Relaxed surfaces of Zn11S12Na2 (P-4m2)

Miller indices refer to the conventional cell with roughly a = 3.8 Å, c = 33.2 Å. A slab's termination, or an adsorbate's site, needn't be the most stable one. Unless it was free, the lattice is the bulk crystal's, which may come from another functional.

A (100) slab with NaS16Zn15 beyond the crystal's formula (Na5S40Zn37, net moment 0.4 μB), relaxed in r2SCAN+rVV10:
82
Lattice="3.8072 0 0 0 33.2554 0 0 0 26.2416" pbc="T T F"
S 0 4.118 7.327
S 0 9.455 7.278
S 0 26.554 7.32
S 0 31.975 7.328
S 0 21.045 7.39
Zn 1.904 3.062 7.885
Zn 1.904 8.432 7.866
Zn 1.904 25.495 7.879
Zn 1.904 30.914 7.884
Zn 1.904 19.987 8.04
Na 1.904 15.254 9.043
Zn 0 10.88 9.126
S 1.904 12.209 9.083
Zn 0 22.402 9.247
Zn 0 5.385 9.261
S 1.904 23.756 9.346
Zn 0 27.827 9.25
Zn 0 33.243 9.262
S 1.904 1.334 9.368
S 1.904 6.723 9.369
S 1.904 18.227 9.416
S 1.904 29.174 9.352
S 0 9.497 11.144
Zn 1.904 13.22 11.106
S 0 14.719 11.071
S 0 4.063 11.229
Zn 1.904 8.153 11.233
Na 0 17.428 11.25
S 0 21.089 11.22
Zn 1.904 25.132 11.246
S 0 26.486 11.206
S 0 31.895 11.214
Zn 1.904 2.713 11.266
Zn 1.904 19.734 11.278
Zn 1.904 30.543 11.256
S 1.904 1.325 13.121
Zn 0 5.439 13.121
S 1.904 6.789 13.121
Zn 0 10.722 13.121
S 1.904 12.075 13.121
Na 1.904 15.346 13.121
S 1.904 18.287 13.121
Zn 0 22.425 13.121
S 1.904 23.773 13.121
Zn 0 27.819 13.121
S 1.904 29.167 13.121
Zn 0 33.236 13.121
Zn 1.904 2.713 14.975
S 0 4.063 15.013
Zn 1.904 8.153 15.009
Na 0 17.428 14.992
Zn 1.904 19.734 14.964
S 0 21.089 15.021
Zn 1.904 25.132 14.996
S 0 26.486 15.035
Zn 1.904 30.543 14.986
S 0 31.895 15.028
S 0 9.497 15.098
Zn 1.904 13.22 15.135
S 0 14.719 15.171
S 1.904 18.227 16.825
S 1.904 1.334 16.874
S 1.904 6.723 16.873
S 1.904 23.756 16.896
S 1.904 29.174 16.889
Zn 0 5.385 16.98
Zn 0 22.402 16.995
Zn 0 27.827 16.991
Zn 0 33.243 16.979
Zn 0 10.88 17.116
S 1.904 12.209 17.158
Na 1.904 15.254 17.199
Zn 1.904 19.987 18.202
Zn 1.904 3.062 18.356
Zn 1.904 8.432 18.375
Zn 1.904 25.495 18.362
Zn 1.904 30.914 18.357
S 0 4.118 18.915
S 0 21.045 18.852
S 0 26.554 18.921
S 0 31.975 18.913
S 0 9.455 18.964

A (100) slab with NaS18Zn17 beyond the crystal's formula (Na5S42Zn39), relaxed in r2SCAN+rVV10:
86
Lattice="3.8072 0 0 0 33.2554 0 0 0 30.0488" pbc="T T F"
S 1.904 23.843 7.375
Zn 0 22.878 7.975
S 0 4.108 9.23
S 0 9.443 9.184
Zn 1.904 25.311 9.221
S 0 26.579 9.226
S 0 31.953 9.232
S 0 21.049 9.393
Zn 1.904 3.048 9.787
Zn 1.904 8.421 9.773
Zn 1.904 30.881 9.788
Zn 1.904 19.961 10.015
Na 1.904 15.218 10.946
Zn 0 10.871 11.031
S 1.904 12.201 10.987
Zn 0 27.781 11.134
Zn 0 5.371 11.165
S 1.904 23.836 11.202
Zn 0 33.222 11.159
S 1.904 1.322 11.267
S 1.904 6.711 11.274
S 1.904 18.217 11.335
Zn 0 22.543 11.328
S 1.904 29.157 11.263
S 0 9.486 13.047
Zn 1.904 13.206 13.013
S 0 14.712 12.973
S 0 4.051 13.131
Zn 1.904 8.14 13.137
Na 0 17.418 13.145
S 0 21.09 13.147
Zn 1.904 25.172 13.115
S 0 26.501 13.121
Zn 1.904 30.532 13.145
S 0 31.892 13.116
Zn 1.904 2.696 13.166
Zn 1.904 19.726 13.195
S 1.904 1.317 15.024
Zn 0 5.423 15.024
S 1.904 6.776 15.024
Zn 0 10.707 15.024
S 1.904 12.062 15.024
Na 1.904 15.33 15.024
S 1.904 18.28 15.024
Zn 0 22.481 15.024
S 1.904 23.808 15.024
Zn 0 27.836 15.024
S 1.904 29.181 15.024
Zn 0 33.223 15.024
Zn 1.904 2.696 16.883
S 0 4.051 16.917
Zn 1.904 8.14 16.912
Na 0 17.418 16.904
Zn 1.904 19.726 16.853
S 0 21.09 16.901
Zn 1.904 25.172 16.934
S 0 26.501 16.928
Zn 1.904 30.532 16.904
S 0 31.892 16.933
S 0 9.486 17.002
Zn 1.904 13.206 17.036
S 0 14.712 17.076
S 1.904 18.217 18.713
Zn 0 22.543 18.721
S 1.904 1.322 18.782
S 1.904 6.711 18.775
S 1.904 23.836 18.847
S 1.904 29.157 18.786
Zn 0 5.371 18.883
Zn 0 27.781 18.915
Zn 0 33.222 18.89
Zn 0 10.871 19.018
S 1.904 12.201 19.062
Na 1.904 15.218 19.103
Zn 1.904 19.961 20.034
Zn 1.904 3.048 20.261
Zn 1.904 8.421 20.276
Zn 1.904 30.881 20.261
S 0 21.049 20.656
S 0 4.108 20.819
Zn 1.904 25.311 20.827
S 0 26.579 20.822
S 0 31.953 20.817
S 0 9.443 20.865
Zn 0 22.878 22.074
S 1.904 23.843 22.674

A (100) slab with NaS6Zn6 beyond the crystal's formula (Na7S42Zn39, net moment 0.7 μB), relaxed in r2SCAN+rVV10:
88
Lattice="3.8072 0 0 0 33.2554 0 0 0 26.2416" pbc="T T F"
S 0 14.684 7.085
S 0 9.372 7.24
Na 0 17.599 7.212
S 0 4.072 7.291
S 0 21.182 7.34
S 0 26.595 7.292
S 0 31.965 7.289
Zn 1.904 13.512 7.452
Zn 1.904 3.012 7.85
Zn 1.904 8.323 7.816
Zn 1.904 30.906 7.849
Zn 1.904 20.106 7.93
Zn 1.904 25.537 7.855
Zn 0 5.306 9.244
Zn 0 10.635 9.18
S 1.904 11.989 9.201
Na 1.904 15.601 9.238
Zn 0 22.478 9.244
Zn 0 27.844 9.235
Zn 0 33.208 9.236
S 1.904 1.298 9.341
S 1.904 6.65 9.35
S 1.904 23.822 9.347
S 1.904 29.188 9.338
S 1.904 18.328 9.359
Zn 1.904 13.285 11.142
S 0 14.729 11.14
Zn 1.904 2.649 11.25
S 0 3.997 11.21
Zn 1.904 8.025 11.241
S 0 9.377 11.188
Na 0 17.543 11.24
S 0 21.153 11.211
Zn 1.904 25.183 11.247
S 0 26.531 11.204
Zn 1.904 30.543 11.244
S 0 31.89 11.2
Zn 1.904 19.816 11.277
S 1.904 1.292 13.121
Zn 0 5.328 13.121
S 1.904 6.674 13.121
Zn 0 10.688 13.121
S 1.904 12.034 13.121
Na 1.904 15.461 13.121
S 1.904 18.345 13.121
Zn 0 22.485 13.121
S 1.904 23.825 13.121
Zn 0 27.851 13.121
S 1.904 29.192 13.121
Zn 0 33.206 13.121
Zn 1.904 2.649 14.992
S 0 3.997 15.032
Zn 1.904 8.025 15
Na 0 17.543 15.001
Zn 1.904 19.816 14.965
S 0 21.153 15.031
Zn 1.904 25.183 14.995
S 0 26.531 15.038
Zn 1.904 30.543 14.998
S 0 31.89 15.041
S 0 9.377 15.054
Zn 1.904 13.285 15.099
S 0 14.729 15.101
S 1.904 1.298 16.901
S 1.904 6.65 16.892
S 1.904 18.328 16.883
S 1.904 23.822 16.895
S 1.904 29.188 16.904
Zn 0 5.306 16.998
S 1.904 11.989 17.04
Na 1.904 15.601 17.004
Zn 0 22.478 16.998
Zn 0 27.844 17.007
Zn 0 33.208 17.006
Zn 0 10.635 17.062
Zn 1.904 20.106 18.312
Zn 1.904 3.012 18.392
Zn 1.904 8.323 18.426
Zn 1.904 25.537 18.387
Zn 1.904 30.906 18.392
Zn 1.904 13.512 18.789
S 0 21.182 18.901
S 0 26.595 18.949
S 0 4.072 18.951
S 0 9.372 19.001
Na 0 17.599 19.029
S 0 31.965 18.952
S 0 14.684 19.156

A (100) slab with NaS6Zn5 beyond the crystal's formula (Na7S42Zn38, net moment 0.3 μB), relaxed in r2SCAN+rVV10:
87
Lattice="3.8072 0 0 0 33.2554 0 0 0 26.2416" pbc="T T F"
S 1.904 12.025 7.165
Na 1.904 15.655 7.17
S 1.904 1.398 7.295
S 1.904 6.752 7.285
S 1.904 23.889 7.302
S 1.904 29.282 7.292
S 1.904 18.329 7.507
Zn 0 5.69 7.848
Zn 0 10.989 7.774
Zn 0 0.333 7.854
Zn 0 22.823 7.867
Zn 0 28.217 7.852
Zn 1.904 13.288 9.124
S 0 14.706 9.062
Zn 1.904 2.633 9.243
Zn 1.904 7.989 9.234
Zn 1.904 25.145 9.237
Zn 1.904 30.519 9.239
S 0 3.986 9.346
S 0 9.341 9.329
Na 0 17.532 9.35
Zn 1.904 19.761 9.285
S 0 26.5 9.336
S 0 31.872 9.34
S 0 21.117 9.361
Na 1.904 15.511 11.12
S 1.904 1.32 11.205
Zn 0 5.341 11.25
S 1.904 6.696 11.208
Zn 0 10.714 11.227
S 1.904 12.055 11.154
Zn 0 22.486 11.246
S 1.904 23.843 11.205
Zn 0 27.85 11.242
S 1.904 29.206 11.201
Zn 0 33.219 11.247
S 1.904 18.363 11.251
Zn 1.904 2.637 13.121
S 0 3.987 13.121
Zn 1.904 8.026 13.121
S 0 9.377 13.121
Zn 1.904 13.329 13.121
S 0 14.739 13.121
Na 0 17.559 13.121
Zn 1.904 19.798 13.121
S 0 21.143 13.121
Zn 1.904 25.156 13.121
S 0 26.507 13.121
Zn 1.904 30.518 13.121
S 0 31.869 13.121
S 1.904 1.32 15.036
Zn 0 5.341 14.992
S 1.904 6.696 15.034
Zn 0 10.714 15.015
S 1.904 18.363 14.991
Zn 0 22.486 14.996
S 1.904 23.843 15.037
Zn 0 27.85 14.999
S 1.904 29.206 15.04
Zn 0 33.219 14.995
S 1.904 12.055 15.087
Na 1.904 15.511 15.121
S 0 3.986 16.895
S 0 9.341 16.912
Na 0 17.532 16.892
S 0 21.117 16.881
S 0 26.5 16.906
S 0 31.872 16.902
Zn 1.904 2.633 16.998
Zn 1.904 7.989 17.008
Zn 1.904 19.761 16.957
Zn 1.904 25.145 17.005
Zn 1.904 30.519 17.003
Zn 1.904 13.288 17.117
S 0 14.706 17.18
Zn 0 0.333 18.387
Zn 0 5.69 18.393
Zn 0 22.823 18.375
Zn 0 28.217 18.389
Zn 0 10.989 18.468
S 1.904 18.329 18.735
S 1.904 1.398 18.947
S 1.904 23.889 18.94
S 1.904 29.282 18.95
S 1.904 6.752 18.957
S 1.904 12.025 19.077
Na 1.904 15.655 19.072

A (100) slab with Na3S8Zn7 beyond the crystal's formula (Na7S32Zn29, net moment 1 μB), relaxed in r2SCAN+rVV10:
68
Lattice="3.8072 0 0 0 33.2554 0 0 0 26.2416" pbc="T T F"
Na 0 18.182 7.417
S 0 21.072 7.425
Zn 1.904 20.31 8.341
Na 1.904 15.297 8.94
S 1.904 12.08 9.122
S 1.904 1.366 9.203
S 1.904 6.745 9.196
S 1.904 23.875 9.199
S 1.904 29.228 9.202
Zn 0 22.649 9.275
S 1.904 18.263 9.4
Zn 0 5.667 9.748
Zn 0 11.02 9.7
Zn 0 0.286 9.753
Zn 0 28.147 9.755
Zn 1.904 7.966 11.148
Zn 1.904 13.286 11.123
S 0 14.707 11.055
Zn 1.904 25.058 11.133
Zn 1.904 2.582 11.157
S 0 3.957 11.231
S 0 9.342 11.22
Na 0 17.512 11.212
S 0 21.116 11.215
S 0 26.433 11.231
Zn 1.904 30.447 11.155
S 0 31.824 11.228
Zn 1.904 19.818 11.363
S 1.904 1.294 13.121
Zn 0 5.301 13.121
S 1.904 6.688 13.121
Zn 0 10.678 13.121
S 1.904 12.041 13.121
Na 1.904 15.456 13.121
S 1.904 18.265 13.121
Zn 0 22.486 13.121
S 1.904 23.801 13.121
Zn 0 27.773 13.121
S 1.904 29.163 13.121
Zn 0 33.161 13.121
Zn 1.904 19.818 14.878
S 0 3.957 15.01
S 0 9.342 15.022
Na 0 17.512 15.029
S 0 21.116 15.027
S 0 26.433 15.01
S 0 31.824 15.014
Zn 1.904 2.582 15.084
Zn 1.904 7.966 15.094
Zn 1.904 13.286 15.119
Zn 1.904 25.058 15.109
Zn 1.904 30.447 15.087
S 0 14.707 15.187
Zn 0 0.286 16.488
Zn 0 5.667 16.494
Zn 0 11.02 16.541
Zn 0 28.147 16.487
S 1.904 18.263 16.842
S 1.904 1.366 17.039
S 1.904 6.745 17.046
Zn 0 22.649 16.967
S 1.904 23.875 17.043
S 1.904 29.228 17.039
S 1.904 12.08 17.119
Na 1.904 15.297 17.301
Zn 1.904 20.31 17.9
Na 0 18.182 18.825
S 0 21.072 18.817

A (100) slab with Na3S8Zn7 beyond the crystal's formula (Na7S32Zn29, net moment 0.5 μB), relaxed in r2SCAN+rVV10:
68
Lattice="3.8072 0 0 0 33.2554 0 0 0 26.2416" pbc="T T F"
S 0 14.31 6.913
Zn 1.904 13.279 7.385
Na 0 19.764 8.263
Na 1.904 15.804 8.709
S 1.904 1.3 9.149
S 1.904 6.647 9.174
S 1.904 11.756 9.165
S 1.904 23.945 9.193
S 1.904 29.263 9.165
S 1.904 18.374 9.415
Zn 0 0.239 9.704
Zn 0 5.565 9.714
Zn 0 10.69 9.698
Zn 0 22.856 9.725
Zn 0 28.2 9.719
S 0 14.633 11.013
Zn 1.904 2.495 11.124
Zn 1.904 13.294 11.078
Zn 1.904 30.463 11.138
S 0 3.847 11.197
Zn 1.904 7.79 11.177
Na 0 17.458 11.168
S 0 21.141 11.237
Zn 1.904 25.16 11.154
S 0 26.507 11.226
S 0 31.81 11.22
S 0 9.149 11.308
Zn 1.904 19.743 11.268
S 1.904 1.244 13.121
Zn 0 5.136 13.121
S 1.904 6.491 13.121
Zn 0 10.649 13.121
S 1.904 11.987 13.121
Na 1.904 15.442 13.121
S 1.904 18.309 13.121
Zn 0 22.51 13.121
S 1.904 23.868 13.121
Zn 0 27.842 13.121
S 1.904 29.198 13.121
Zn 0 33.14 13.121
S 0 9.149 14.934
S 0 3.847 15.045
Zn 1.904 19.743 14.974
S 0 21.141 15.005
S 0 26.507 15.016
S 0 31.81 15.022
Zn 1.904 2.495 15.118
Zn 1.904 7.79 15.065
Na 0 17.458 15.074
Zn 1.904 25.16 15.087
Zn 1.904 30.463 15.104
Zn 1.904 13.294 15.163
S 0 14.633 15.229
Zn 0 0.239 16.538
Zn 0 5.565 16.528
Zn 0 10.69 16.544
Zn 0 22.856 16.516
Zn 0 28.2 16.523
S 1.904 18.374 16.827
S 1.904 23.945 17.049
S 1.904 1.3 17.093
S 1.904 6.647 17.068
S 1.904 11.756 17.077
S 1.904 29.263 17.077
Na 1.904 15.804 17.532
Na 0 19.764 17.979
Zn 1.904 13.279 18.857
S 0 14.31 19.328
